Relaxed structures: P-62m TaN(10-10) on P-4m2 Ga2AsP(112) [zincblende (110)]

6 cells of TaN(10-10) on 2 of Ga2AsP(112), with [0001] along [1-10]; the film is strained by +0.7% and −4.8% in the plane and +1.0% along its normal. The learned potential PET-MAD placed the film on the substrate, for up to three pairs of terminations. DFT then relaxed up to 6 Å on each side of the interface, with the rest of the substrate held and the rest of the film rigid, and the same atoms of each slab alone.

The interface (24 As, 48 Ga, 54 N, 24 P and 54 Ta atoms), relaxed in r2SCAN+rVV10:
204
Lattice="5.5327 0 0 0 15.6892 0 0 0 50.4" pbc="T T F"
As 2.957 5.832 7.213
As 2.957 13.676 7.213
P 2.917 1.844 7.334
P 2.917 9.689 7.334
Ga 1.821 3.817 7.889
Ga 1.735 7.78 7.925
Ga 1.821 11.661 7.889
Ga 1.735 15.625 7.925
Ga 4.163 1.84 9.354
As 5.525 3.853 9.444
Ga 4.126 5.849 9.39
Ga 4.163 9.684 9.354
As 5.525 11.698 9.444
Ga 4.126 13.693 9.39
P 5.53 7.756 9.483
P 5.53 15.601 9.483
As 2.796 1.891 11.398
Ga 1.387 3.877 11.449
P 2.787 5.8 11.39
Ga 1.411 7.736 11.404
As 2.796 9.735 11.398
Ga 1.387 11.722 11.449
P 2.787 13.644 11.39
Ga 1.411 15.581 11.404
Ga 4.15 5.769 13.334
Ga 4.15 13.613 13.334
Ga 4.15 1.915 13.403
P 0 3.842 13.369
As 0 7.764 13.369
Ga 4.15 9.76 13.403
P 0 11.687 13.369
As 0 15.609 13.369
P 2.766 1.891 15.33
Ga 1.383 3.817 15.296
As 2.766 5.813 15.33
P 2.766 9.735 15.33
Ga 1.383 11.662 15.296
As 2.766 13.658 15.33
Ga 1.383 7.809 15.364
Ga 1.383 15.653 15.364
Ga 4.15 1.866 17.257
As 0 3.862 17.291
Ga 4.15 5.858 17.325
P 0 7.784 17.291
Ga 4.15 9.711 17.257
As 0 11.707 17.291
Ga 4.15 13.702 17.325
P 0 15.629 17.291
Ga 1.383 7.76 19.218
Ga 1.383 15.604 19.218
As 2.766 1.911 19.252
Ga 1.383 3.907 19.286
P 2.766 5.833 19.252
As 2.766 9.756 19.252
Ga 1.383 11.751 19.286
P 2.766 13.678 19.252
Ga 4.15 1.956 21.248
P 0 3.882 21.213
Ga 4.15 5.809 21.179
As 0 7.804 21.213
Ga 4.15 9.8 21.248
P 0 11.727 21.213
Ga 4.15 13.653 21.179
As 0 15.649 21.213
Ga 1.383 3.858 23.14
Ga 1.383 11.702 23.14
Ga 1.383 0.004 23.209
P 2.766 1.931 23.174
As 2.766 5.853 23.174
Ga 1.383 7.849 23.209
P 2.766 9.776 23.174
As 2.766 13.698 23.174
P 5.488 7.845 25.048
As 5.501 3.84 25.106
Ga 4.215 5.882 25.065
Ga 4.126 9.751 25.102
Ga 4.093 1.891 25.178
As 0.02 11.74 25.162
Ga 4.168 13.738 25.245
P 0.044 15.679 25.195
P 2.616 5.863 26.744
Ga 1.228 7.735 26.993
Ga 1.31 3.987 27.097
As 2.75 9.662 27.091
Ga 1.499 11.726 27.104
Ga 1.551 15.644 27.075
As 2.837 2.049 27.329
P 2.89 13.673 27.31
Ga 3.626 5.815 28.735
As 5.401 7.569 28.99
As 0.195 0.049 29.115
P 0.145 4.405 29.138
P 0.19 11.48 29.061
Ga 4.516 2.391 29.235
Ga 3.987 9.638 29.182
Ga 4.449 13.554 29.282
Ta 1.621 5.914 31.075
Ta 4.402 5.921 31.173
Ta 1.588 11.238 31.233
Ta 4.342 0.43 31.327
Ta 1.599 0.501 31.292
N 1.587 2.433 31.318
N 4.346 2.412 31.259
Ta 4.345 11.207 31.306
N 4.33 13.25 31.275
N 1.617 7.809 31.392
N 4.376 7.811 31.446
N 1.599 13.161 31.353
Ta 0.223 3.092 32.681
Ta 2.97 3.098 32.67
Ta 0.232 8.366 32.772
Ta 2.984 8.361 32.781
Ta 0.218 13.628 32.782
Ta 2.965 13.621 32.791
N 4.374 4.743 32.895
N 1.602 4.764 32.857
N 1.606 10.027 32.954
N 4.369 10.019 32.977
N 1.588 15.218 33.085
N 4.36 15.206 33.11
N 4.366 2.146 34.016
N 1.596 2.154 34.032
N 4.368 12.586 34.044
N 1.608 7.339 34.057
N 4.371 7.34 34.066
N 1.599 12.589 34.066
Ta 0.222 5.738 34.228
Ta 2.988 5.739 34.221
Ta 0.213 0.564 34.318
Ta 2.98 0.566 34.313
Ta 0.223 11.002 34.268
Ta 2.985 11.001 34.269
Ta 4.369 3.148 35.793
Ta 1.599 3.152 35.799
N 1.604 5.187 35.772
N 4.368 5.183 35.772
Ta 1.603 8.368 35.806
Ta 4.372 8.369 35.809
N 1.601 10.414 35.792
N 4.372 10.416 35.792
Ta 1.599 13.609 35.819
Ta 4.371 13.605 35.811
N 1.599 15.655 35.81
N 4.367 15.652 35.811
Ta 0.219 0.515 37.311
Ta 2.985 0.515 37.311
Ta 0.219 5.745 37.311
Ta 2.985 5.745 37.311
Ta 0.219 10.975 37.311
Ta 2.985 10.975 37.311
N 1.602 2.119 37.577
N 4.368 2.119 37.577
N 1.602 7.349 37.577
N 4.368 7.349 37.577
N 1.602 12.579 37.577
N 4.368 12.579 37.577
N 1.603 4.734 38.567
N 4.369 4.734 38.567
N 1.603 9.963 38.567
N 4.369 9.963 38.567
N 1.603 15.193 38.567
N 4.369 15.193 38.567
Ta 0.219 3.139 38.838
Ta 2.985 3.139 38.838
Ta 0.219 8.368 38.838
Ta 2.985 8.368 38.838
Ta 0.219 13.598 38.838
Ta 2.985 13.598 38.838
Ta 1.603 0.528 40.328
Ta 4.369 0.528 40.328
Ta 1.603 5.758 40.328
Ta 4.369 5.758 40.328
Ta 1.603 10.988 40.328
Ta 4.369 10.988 40.328
N 1.602 2.574 40.365
N 4.368 2.574 40.365
N 1.602 7.803 40.365
N 4.368 7.803 40.365
N 1.602 13.033 40.365
N 4.368 13.033 40.365
Ta 0.221 3.196 41.865
Ta 2.988 3.196 41.865
Ta 0.221 8.426 41.865
Ta 2.988 8.426 41.865
Ta 0.221 13.656 41.865
Ta 2.988 13.656 41.865
N 1.603 4.796 42.198
N 4.369 4.796 42.198
N 1.603 10.026 42.198
N 4.369 10.026 42.198
N 1.603 15.256 42.198
N 4.369 15.256 42.198
Ta 0.218 0.746 43.205
Ta 2.984 0.746 43.205
N 1.604 2.238 43.161
N 4.371 2.238 43.161
Ta 0.218 5.976 43.205
Ta 2.984 5.976 43.205
N 1.604 7.468 43.161
N 4.371 7.468 43.161
Ta 0.218 11.205 43.205
Ta 2.984 11.205 43.205
N 1.604 12.698 43.161
N 4.371 12.698 43.161

The strained slab of P-62m TaN(10-10) alone (54 N and 54 Ta atoms), relaxed in r2SCAN+rVV10:
108
Lattice="5.5327 0 0 0 15.6892 0 0 0 25.6" pbc="T T F"
Ta 1.615 0.635 6.839
Ta 4.382 0.635 6.839
Ta 1.615 5.865 6.839
Ta 4.382 5.865 6.839
Ta 1.615 11.094 6.839
Ta 4.382 11.095 6.839
N 1.615 2.547 6.925
N 4.381 2.547 6.925
N 1.615 7.777 6.925
N 4.381 7.777 6.925
N 1.615 13.006 6.925
N 4.381 13.006 6.925
Ta 0.232 3.133 8.319
Ta 2.998 3.133 8.319
Ta 0.232 8.363 8.319
Ta 2.998 8.363 8.319
Ta 0.232 13.593 8.319
Ta 2.998 13.593 8.319
N 1.615 4.783 8.56
N 4.381 4.783 8.56
N 1.615 10.013 8.56
N 4.381 10.013 8.56
N 1.615 15.243 8.56
N 4.381 15.243 8.56
N 1.615 2.142 9.636
N 4.381 2.142 9.636
N 1.615 7.371 9.636
N 4.381 7.371 9.636
N 1.615 12.601 9.636
N 4.381 12.601 9.636
Ta 0.232 0.547 9.861
Ta 2.998 0.547 9.861
Ta 0.232 5.776 9.861
Ta 2.998 5.776 9.861
Ta 0.232 11.006 9.861
Ta 2.998 11.006 9.861
Ta 1.615 3.157 11.39
Ta 4.381 3.157 11.39
N 1.615 5.201 11.379
N 4.381 5.201 11.379
Ta 1.615 8.387 11.39
Ta 4.381 8.387 11.39
N 1.615 10.431 11.379
N 4.381 10.431 11.379
Ta 1.615 13.616 11.39
Ta 4.381 13.616 11.39
N 1.615 15.66 11.379
N 4.381 15.66 11.379
Ta 0.232 0.532 12.896
Ta 2.998 0.532 12.896
Ta 0.232 5.762 12.896
Ta 2.998 5.762 12.896
Ta 0.232 10.992 12.896
Ta 2.998 10.992 12.896
N 1.614 2.137 13.162
N 4.381 2.137 13.162
N 1.614 7.366 13.162
N 4.381 7.366 13.162
N 1.614 12.596 13.162
N 4.381 12.596 13.162
N 1.615 4.751 14.152
N 4.381 4.751 14.152
N 1.615 9.981 14.152
N 4.381 9.981 14.152
N 1.615 15.21 14.152
N 4.381 15.21 14.152
Ta 0.231 3.156 14.423
Ta 2.998 3.156 14.423
Ta 0.231 8.386 14.423
Ta 2.998 8.386 14.423
Ta 0.231 13.616 14.423
Ta 2.998 13.616 14.423
Ta 1.615 0.545 15.913
Ta 4.382 0.545 15.913
Ta 1.615 5.775 15.913
Ta 4.382 5.775 15.913
Ta 1.615 11.005 15.913
Ta 4.382 11.005 15.913
N 1.614 2.591 15.95
N 4.381 2.591 15.95
N 1.614 7.821 15.95
N 4.381 7.821 15.95
N 1.614 13.05 15.95
N 4.381 13.05 15.95
Ta 0.234 3.214 17.45
Ta 3 3.214 17.45
Ta 0.234 8.443 17.45
Ta 3 8.443 17.45
Ta 0.234 13.673 17.45
Ta 3 13.673 17.45
N 1.615 4.813 17.783
N 4.382 4.813 17.783
N 1.615 10.043 17.783
N 4.382 10.043 17.783
N 1.615 15.273 17.783
N 4.382 15.273 17.783
N 1.617 2.256 18.746
N 4.383 2.256 18.746
N 1.617 7.486 18.746
N 4.383 7.486 18.746
N 1.617 12.715 18.746
N 4.383 12.715 18.746
Ta 0.23 0.763 18.79
Ta 2.997 0.763 18.79
Ta 0.23 5.993 18.79
Ta 2.997 5.993 18.79
Ta 0.23 11.223 18.79
Ta 2.997 11.223 18.79

The interface (24 As, 48 Ga, 54 N, 24 P and 54 Ta atoms), relaxed in r2SCAN+rVV10:
204
Lattice="5.5327 0 0 0 15.6892 0 0 0 50.4" pbc="T T F"
As 2.957 5.832 7.159
As 2.957 13.676 7.159
P 2.917 1.844 7.28
P 2.917 9.689 7.28
Ga 1.821 3.817 7.834
Ga 1.821 11.661 7.834
Ga 1.735 7.78 7.871
Ga 1.735 15.625 7.871
Ga 4.163 1.84 9.3
Ga 4.126 5.849 9.336
Ga 4.163 9.684 9.3
Ga 4.126 13.693 9.336
As 5.525 3.853 9.389
P 5.53 7.756 9.428
As 5.525 11.698 9.389
P 5.53 15.601 9.428
As 2.796 1.891 11.343
P 2.787 5.8 11.336
Ga 1.411 7.736 11.35
As 2.796 9.735 11.343
P 2.787 13.644 11.336
Ga 1.411 15.581 11.35
Ga 1.387 3.877 11.395
Ga 1.387 11.722 11.395
Ga 4.15 1.915 13.349
P 0 3.842 13.315
Ga 4.15 5.769 13.28
As 0 7.764 13.315
Ga 4.15 9.76 13.349
P 0 11.687 13.315
Ga 4.15 13.613 13.28
As 0 15.609 13.315
Ga 1.383 3.817 15.241
Ga 1.383 11.662 15.241
P 2.766 1.891 15.276
As 2.766 5.813 15.276
Ga 1.383 7.809 15.31
P 2.766 9.735 15.276
As 2.766 13.658 15.276
Ga 1.383 15.653 15.31
Ga 4.15 1.866 17.203
As 0 3.862 17.237
P 0 7.784 17.237
Ga 4.15 9.711 17.203
As 0 11.707 17.237
P 0 15.629 17.237
Ga 4.15 5.858 17.271
Ga 4.15 13.702 17.271
As 2.766 1.911 19.198
Ga 1.383 3.907 19.232
P 2.766 5.833 19.198
Ga 1.383 7.76 19.164
As 2.766 9.756 19.198
Ga 1.383 11.751 19.232
P 2.766 13.678 19.198
Ga 1.383 15.604 19.164
Ga 4.15 5.809 21.125
Ga 4.15 13.653 21.125
Ga 4.15 1.956 21.193
P 0 3.882 21.159
As 0 7.804 21.159
Ga 4.15 9.8 21.193
P 0 11.727 21.159
As 0 15.649 21.159
P 2.766 1.931 23.12
Ga 1.383 3.858 23.086
As 2.766 5.853 23.12
P 2.766 9.776 23.12
Ga 1.383 11.702 23.086
As 2.766 13.698 23.12
Ga 1.383 0.004 23.155
Ga 1.383 7.849 23.155
Ga 4.128 1.893 25.048
P 5.495 7.812 25.025
Ga 4.158 9.729 25.038
As 5.493 3.866 25.072
Ga 4.131 5.87 25.095
As 0.044 11.733 25.11
Ga 4.196 13.724 25.136
P 0.028 15.657 25.127
P 2.536 5.84 26.837
As 2.705 2.017 27.029
Ga 1.251 7.79 26.986
Ga 1.623 11.779 26.977
Ga 1.517 15.603 26.998
As 2.819 9.697 27.052
Ga 1.146 3.983 27.183
P 2.998 13.709 27.197
Ga 3.627 5.77 28.808
As 5.278 7.627 28.861
Ga 4.107 1.965 28.976
P 0.488 11.416 29.027
P 5.317 4.139 29.135
Ga 4.042 9.796 29.18
Ga 4.554 13.562 29.239
As 0.699 15.493 29.288
Ta 4.958 6.167 31.103
Ta 2.132 11.422 31.144
Ta 4.912 0.947 31.247
Ta 2.155 0.954 31.232
Ta 2.163 6.246 31.234
Ta 4.896 11.418 31.238
N 3.536 13.001 31.302
N 0.779 2.447 31.505
N 3.516 2.505 31.513
N 3.548 7.724 31.491
N 0.767 12.975 31.49
N 0.795 7.711 31.578
N 0.79 5.072 32.324
N 3.536 5.084 32.331
N 0.776 10.313 32.349
N 3.514 10.325 32.389
N 0.781 15.53 32.407
N 3.531 15.527 32.363
Ta 2.155 3.497 32.701
Ta 4.917 3.516 32.69
Ta 2.156 8.738 32.72
Ta 4.924 8.724 32.714
Ta 2.152 13.95 32.678
Ta 4.933 13.959 32.707
Ta 0.775 6.107 34.144
Ta 3.543 6.104 34.144
Ta 0.769 0.885 34.175
Ta 3.538 0.881 34.173
N 0.769 2.939 34.208
N 3.538 2.937 34.212
N 0.77 8.162 34.231
N 3.542 8.159 34.22
Ta 0.767 11.339 34.155
Ta 3.532 11.335 34.178
N 0.777 13.382 34.21
N 3.533 13.383 34.193
Ta 2.153 3.516 35.716
Ta 4.921 3.514 35.712
Ta 2.155 8.741 35.724
Ta 4.921 8.742 35.724
Ta 2.155 13.965 35.713
Ta 4.919 13.965 35.712
N 0.771 5.118 35.95
N 3.538 5.116 35.952
N 0.77 10.342 35.958
N 3.538 10.337 35.969
N 0.772 15.564 35.963
N 3.537 15.565 35.959
N 0.771 2.493 36.964
N 3.537 2.493 36.964
N 0.771 7.722 36.964
N 3.537 7.722 36.964
N 0.771 12.952 36.964
N 3.537 12.952 36.964
Ta 2.154 0.889 37.229
Ta 4.92 0.889 37.229
Ta 2.154 6.119 37.229
Ta 4.92 6.119 37.229
Ta 2.154 11.349 37.229
Ta 4.92 11.349 37.229
N 0.771 0.315 38.748
N 3.537 0.315 38.748
Ta 0.772 3.516 38.727
Ta 3.538 3.516 38.727
N 0.771 5.545 38.748
N 3.537 5.545 38.748
Ta 0.772 8.746 38.727
Ta 3.538 8.746 38.727
N 0.771 10.775 38.748
N 3.537 10.775 38.748
Ta 0.772 13.976 38.727
Ta 3.538 13.976 38.727
Ta 2.155 0.903 40.257
Ta 4.921 0.903 40.257
Ta 2.155 6.133 40.257
Ta 4.921 6.133 40.257
Ta 2.155 11.362 40.257
Ta 4.921 11.362 40.257
N 0.771 2.508 40.484
N 3.538 2.508 40.484
N 0.771 7.738 40.484
N 3.538 7.738 40.484
N 0.771 12.968 40.484
N 3.538 12.968 40.484
N 0.773 5.138 41.579
N 3.539 5.138 41.579
N 0.773 10.368 41.579
N 3.539 10.368 41.579
N 0.773 15.598 41.579
N 3.539 15.598 41.579
Ta 2.156 3.484 41.804
Ta 4.922 3.484 41.804
Ta 2.156 8.714 41.804
Ta 4.922 8.714 41.804
Ta 2.156 13.944 41.804
Ta 4.922 13.944 41.804
N 0.77 2.855 43.202
N 3.537 2.855 43.202
N 0.77 8.085 43.202
N 3.537 8.085 43.202
N 0.77 13.315 43.202
N 3.537 13.315 43.202
Ta 0.779 0.968 43.305
Ta 3.546 0.968 43.305
Ta 0.779 6.198 43.305
Ta 3.546 6.198 43.305
Ta 0.779 11.428 43.305
Ta 3.546 11.428 43.305

The strained slab of P-62m TaN(10-10) alone (54 N and 54 Ta atoms), relaxed in r2SCAN+rVV10:
108
Lattice="5.5327 0 0 0 15.6892 0 0 0 25.6" pbc="T T F"
Ta 2.106 0.935 6.782
Ta 4.872 0.935 6.782
Ta 2.106 6.165 6.782
Ta 4.872 6.165 6.782
Ta 2.106 11.394 6.782
Ta 4.872 11.394 6.782
N 0.723 2.434 6.921
N 3.489 2.434 6.921
N 0.723 7.664 6.921
N 3.489 7.664 6.921
N 0.723 12.893 6.921
N 3.489 12.893 6.921
N 0.722 4.997 7.837
N 3.489 4.997 7.837
N 0.722 10.227 7.837
N 3.489 10.227 7.837
N 0.722 15.457 7.837
N 3.489 15.457 7.837
Ta 2.106 3.44 8.179
Ta 4.872 3.44 8.179
Ta 2.106 8.669 8.179
Ta 4.872 8.669 8.179
Ta 2.106 13.899 8.179
Ta 4.872 13.899 8.179
Ta 0.722 0.794 9.657
Ta 3.489 0.794 9.657
N 0.722 2.84 9.686
N 3.489 2.84 9.686
Ta 0.722 6.024 9.657
Ta 3.489 6.024 9.657
N 0.722 8.07 9.686
N 3.489 8.07 9.686
Ta 0.722 11.254 9.657
Ta 3.489 11.254 9.657
N 0.722 13.3 9.686
N 3.489 13.3 9.686
Ta 2.106 3.424 11.195
Ta 4.872 3.424 11.195
Ta 2.106 8.653 11.195
Ta 4.872 8.653 11.195
Ta 2.106 13.883 11.195
Ta 4.872 13.883 11.195
N 0.722 5.021 11.446
N 3.489 5.021 11.447
N 0.722 10.251 11.447
N 3.489 10.251 11.447
N 0.722 15.481 11.447
N 3.489 15.481 11.447
N 0.722 2.408 12.448
N 3.489 2.408 12.448
N 0.722 7.638 12.448
N 3.489 7.638 12.448
N 0.722 12.867 12.448
N 3.489 12.867 12.448
Ta 2.105 0.804 12.713
Ta 4.872 0.804 12.713
Ta 2.105 6.034 12.713
Ta 4.872 6.034 12.713
Ta 2.105 11.264 12.713
Ta 4.872 11.264 12.713
N 0.722 0.231 14.232
N 3.488 0.231 14.232
Ta 0.723 3.432 14.212
Ta 3.49 3.432 14.212
N 0.722 5.46 14.232
N 3.488 5.46 14.232
Ta 0.723 8.661 14.212
Ta 3.49 8.661 14.212
N 0.722 10.69 14.232
N 3.488 10.69 14.232
Ta 0.723 13.891 14.212
Ta 3.49 13.891 14.212
Ta 2.106 0.818 15.741
Ta 4.872 0.818 15.741
Ta 2.106 6.048 15.741
Ta 4.872 6.048 15.741
Ta 2.106 11.277 15.741
Ta 4.872 11.277 15.741
N 0.723 2.423 15.968
N 3.489 2.423 15.968
N 0.723 7.653 15.968
N 3.489 7.653 15.968
N 0.723 12.883 15.968
N 3.489 12.883 15.968
N 0.724 5.054 17.063
N 3.491 5.054 17.063
N 0.724 10.283 17.063
N 3.491 10.283 17.063
N 0.724 15.513 17.063
N 3.491 15.513 17.063
Ta 2.107 3.4 17.288
Ta 4.874 3.4 17.288
Ta 2.107 8.629 17.288
Ta 4.874 8.629 17.288
Ta 2.107 13.859 17.288
Ta 4.874 13.859 17.288
N 0.722 2.771 18.686
N 3.488 2.771 18.686
N 0.722 8 18.686
N 3.488 8 18.686
N 0.722 13.23 18.686
N 3.488 13.23 18.686
Ta 0.73 0.884 18.789
Ta 3.497 0.884 18.789
Ta 0.73 6.113 18.789
Ta 3.497 6.113 18.789
Ta 0.73 11.343 18.789
Ta 3.497 11.343 18.789

The interface (24 As, 48 Ga, 54 N, 24 P and 54 Ta atoms), relaxed in r2SCAN+rVV10:
204
Lattice="5.5327 0 0 0 15.6892 0 0 0 50.4" pbc="T T F"
As 2.957 5.832 7.132
As 2.957 13.676 7.132
P 2.917 1.844 7.253
P 2.917 9.689 7.253
Ga 1.821 3.817 7.807
Ga 1.735 7.78 7.844
Ga 1.821 11.661 7.807
Ga 1.735 15.625 7.844
Ga 4.163 1.84 9.273
Ga 4.126 5.849 9.309
Ga 4.163 9.684 9.273
Ga 4.126 13.693 9.309
As 5.525 3.853 9.363
P 5.53 7.756 9.401
As 5.525 11.698 9.363
P 5.53 15.601 9.401
As 2.796 1.891 11.316
P 2.787 5.8 11.309
Ga 1.411 7.736 11.323
As 2.796 9.735 11.316
P 2.787 13.644 11.309
Ga 1.411 15.581 11.323
Ga 1.387 3.877 11.368
Ga 1.387 11.722 11.368
Ga 4.15 1.915 13.322
P 0 3.842 13.288
Ga 4.15 5.769 13.253
As 0 7.764 13.288
Ga 4.15 9.76 13.322
P 0 11.687 13.288
Ga 4.15 13.613 13.253
As 0 15.609 13.288
P 2.766 1.891 15.249
Ga 1.383 3.817 15.214
As 2.766 5.813 15.249
P 2.766 9.735 15.249
Ga 1.383 11.662 15.214
As 2.766 13.658 15.249
Ga 1.383 7.809 15.283
Ga 1.383 15.653 15.283
Ga 4.15 1.866 17.175
As 0 3.862 17.21
Ga 4.15 5.858 17.244
P 0 7.784 17.21
Ga 4.15 9.711 17.175
As 0 11.707 17.21
Ga 4.15 13.702 17.244
P 0 15.629 17.21
Ga 1.383 7.76 19.137
Ga 1.383 15.604 19.137
As 2.766 1.911 19.171
Ga 1.383 3.907 19.205
P 2.766 5.833 19.171
As 2.766 9.756 19.171
Ga 1.383 11.751 19.205
P 2.766 13.678 19.171
P 0 3.882 21.132
Ga 4.15 5.809 21.098
As 0 7.804 21.132
P 0 11.727 21.132
Ga 4.15 13.653 21.098
As 0 15.649 21.132
Ga 4.15 1.956 21.166
Ga 4.15 9.8 21.166
Ga 1.383 0.004 23.128
P 2.766 1.931 23.093
Ga 1.383 3.858 23.059
As 2.766 5.853 23.093
Ga 1.383 7.849 23.128
P 2.766 9.776 23.093
Ga 1.383 11.702 23.059
As 2.766 13.698 23.093
P 5.476 0.012 25
Ga 4.085 1.917 25.045
Ga 4.167 9.737 25.001
As 5.532 11.714 25.015
Ga 4.232 13.716 24.962
As 5.523 3.878 25.089
P 0.022 7.817 25.107
Ga 4.138 5.904 25.189
P 2.654 13.655 26.669
Ga 1.357 15.567 26.843
As 2.848 9.846 27.008
Ga 1.323 11.727 27.029
As 2.789 1.844 27.111
Ga 1.421 3.921 27.064
Ga 1.413 7.854 27.073
P 2.76 5.869 27.19
Ga 3.762 13.923 28.585
As 0.409 9.171 28.921
P 5.274 11.8 28.933
Ga 4.438 1.538 28.989
As 0.319 15.215 29.045
P 0.186 4.202 29.062
Ga 3.409 10.22 29.43
Ga 3.341 5.237 29.473
N 0.421 12.074 30.486
N 3.227 1.736 30.619
N 3.22 6.854 30.634
N 3.129 12.078 30.68
N 0.466 1.753 30.772
N 0.465 6.85 30.776
Ta 1.822 3.208 30.934
Ta 1.832 8.327 30.93
Ta 1.837 13.606 30.866
Ta 4.551 13.599 30.937
Ta 4.593 3.24 31.016
Ta 4.61 8.287 30.97
Ta 3.217 0.641 32.336
Ta 0.422 11.061 32.32
Ta 0.434 0.641 32.38
Ta 0.446 5.841 32.432
Ta 3.208 5.833 32.413
N 0.449 9.034 32.427
N 3.209 8.99 32.443
Ta 3.197 11.03 32.37
N 0.44 14.276 32.377
N 3.185 14.277 32.384
N 0.458 3.811 32.47
N 3.19 3.801 32.481
Ta 1.824 8.473 33.944
Ta 4.594 8.471 33.944
Ta 1.814 13.699 33.892
Ta 4.582 13.69 33.905
Ta 1.822 3.233 33.959
Ta 4.589 3.228 33.963
N 0.435 12.085 34.129
N 0.441 1.626 34.192
N 3.202 1.617 34.168
N 0.442 6.878 34.209
N 3.208 6.865 34.196
N 3.198 12.089 34.151
N 0.439 4.261 35.204
N 3.205 4.257 35.205
N 0.439 9.497 35.195
N 3.207 9.496 35.193
N 0.434 14.704 35.174
N 3.201 14.702 35.174
Ta 1.821 0.609 35.438
Ta 4.585 0.611 35.436
Ta 1.823 5.853 35.448
Ta 4.588 5.853 35.449
Ta 1.82 11.09 35.427
Ta 4.588 11.091 35.429
N 0.437 1.195 36.958
N 3.204 1.195 36.958
Ta 0.439 3.224 36.956
Ta 3.205 3.224 36.956
N 0.437 6.425 36.958
N 3.204 6.425 36.958
Ta 0.439 8.453 36.956
Ta 3.205 8.453 36.956
N 0.437 11.654 36.958
N 3.204 11.654 36.958
Ta 0.439 13.683 36.956
Ta 3.205 13.683 36.956
Ta 1.821 0.616 38.476
Ta 4.587 0.616 38.476
Ta 1.821 5.846 38.476
Ta 4.587 5.846 38.476
Ta 1.821 11.075 38.476
Ta 4.587 11.075 38.476
N 0.438 4.246 38.719
N 3.204 4.246 38.719
N 0.438 9.476 38.719
N 3.204 9.476 38.719
N 0.438 14.706 38.719
N 3.204 14.706 38.719
N 0.438 1.628 39.75
N 3.205 1.628 39.75
N 0.438 6.857 39.75
N 3.205 6.857 39.75
N 0.438 12.087 39.75
N 3.205 12.087 39.75
Ta 1.821 3.228 39.969
Ta 4.588 3.228 39.969
Ta 1.821 8.457 39.969
Ta 4.588 8.457 39.969
Ta 1.821 13.687 39.969
Ta 4.588 13.687 39.969
Ta 0.439 0.59 41.532
Ta 3.205 0.59 41.532
N 0.437 3.786 41.506
N 3.204 3.786 41.506
Ta 0.439 5.819 41.532
Ta 3.205 5.819 41.532
N 0.437 9.016 41.506
N 3.204 9.016 41.506
Ta 0.439 11.049 41.532
Ta 3.205 11.049 41.532
N 0.437 14.245 41.506
N 3.204 14.245 41.506
Ta 1.821 2.992 42.886
Ta 4.588 2.992 42.886
Ta 1.821 8.222 42.886
Ta 4.588 8.222 42.886
Ta 1.821 13.451 42.886
Ta 4.588 13.451 42.886
N 0.439 1.61 43.209
N 3.206 1.61 43.209
N 0.439 6.84 43.209
N 3.206 6.84 43.209
N 0.439 12.069 43.209
N 3.206 12.069 43.209

The strained slab of P-62m TaN(10-10) alone (54 N and 54 Ta atoms), relaxed in r2SCAN+rVV10:
108
Lattice="5.5327 0 0 0 15.6892 0 0 0 25.6" pbc="T T F"
N 0.455 1.647 6.52
N 3.221 1.647 6.52
N 0.454 6.877 6.52
N 3.221 6.877 6.52
N 0.454 12.107 6.52
N 3.221 12.107 6.52
Ta 1.838 3.012 6.844
Ta 4.604 3.012 6.844
Ta 1.838 8.241 6.844
Ta 4.604 8.242 6.844
Ta 1.838 13.471 6.844
Ta 4.604 13.471 6.844
Ta 0.454 0.577 8.213
Ta 3.221 0.577 8.213
Ta 0.454 5.807 8.213
Ta 3.221 5.807 8.213
Ta 0.454 11.037 8.213
Ta 3.221 11.037 8.213
N 0.455 3.784 8.275
N 3.221 3.784 8.275
N 0.455 9.014 8.275
N 3.221 9.014 8.275
N 0.455 14.243 8.275
N 3.221 14.243 8.275
Ta 1.838 3.215 9.781
Ta 4.604 3.215 9.781
Ta 1.838 8.445 9.781
Ta 4.604 8.445 9.781
Ta 1.838 13.675 9.781
Ta 4.604 13.675 9.781
N 0.455 1.602 10.01
N 3.221 1.602 10.01
N 0.455 6.831 10.01
N 3.221 6.831 10.01
N 0.455 12.061 10.01
N 3.221 12.061 10.01
N 0.455 4.236 11.035
N 3.221 4.236 11.035
N 0.455 9.466 11.035
N 3.221 9.466 11.035
N 0.455 14.695 11.035
N 3.221 14.695 11.035
Ta 1.838 0.598 11.278
Ta 4.604 0.598 11.278
Ta 1.838 5.828 11.278
Ta 4.604 5.828 11.278
Ta 1.838 11.057 11.278
Ta 4.604 11.057 11.278
N 0.454 1.174 12.8
N 3.22 1.174 12.8
Ta 0.455 3.203 12.798
Ta 3.222 3.203 12.798
N 0.454 6.404 12.8
N 3.22 6.404 12.8
Ta 0.455 8.433 12.798
Ta 3.222 8.433 12.798
N 0.454 11.634 12.8
N 3.22 11.634 12.8
Ta 0.455 13.662 12.798
Ta 3.222 13.662 12.798
Ta 1.838 0.596 14.318
Ta 4.604 0.596 14.318
Ta 1.838 5.825 14.318
Ta 4.604 5.825 14.318
Ta 1.838 11.055 14.318
Ta 4.604 11.055 14.318
N 0.454 4.226 14.561
N 3.221 4.226 14.561
N 0.454 9.456 14.561
N 3.221 9.456 14.561
N 0.454 14.685 14.561
N 3.221 14.685 14.561
N 0.455 1.607 15.592
N 3.221 1.607 15.592
N 0.455 6.837 15.592
N 3.221 6.837 15.592
N 0.455 12.067 15.592
N 3.221 12.067 15.592
Ta 1.838 3.207 15.811
Ta 4.604 3.207 15.811
Ta 1.838 8.437 15.811
Ta 4.604 8.437 15.811
Ta 1.838 13.666 15.811
Ta 4.604 13.666 15.811
N 0.454 3.765 17.349
N 3.22 3.765 17.349
N 0.454 8.995 17.349
N 3.22 8.995 17.349
N 0.454 14.225 17.349
N 3.22 14.225 17.349
Ta 0.456 0.569 17.374
Ta 3.222 0.569 17.374
Ta 0.456 5.799 17.374
Ta 3.222 5.799 17.374
Ta 0.456 11.029 17.374
Ta 3.222 11.029 17.374
Ta 1.838 2.971 18.728
Ta 4.604 2.971 18.728
Ta 1.838 8.201 18.728
Ta 4.604 8.201 18.728
Ta 1.838 13.431 18.728
Ta 4.604 13.431 18.728
N 0.456 1.589 19.051
N 3.222 1.589 19.051
N 0.456 6.819 19.051
N 3.222 6.819 19.051
N 0.456 12.049 19.051
N 3.222 12.049 19.051
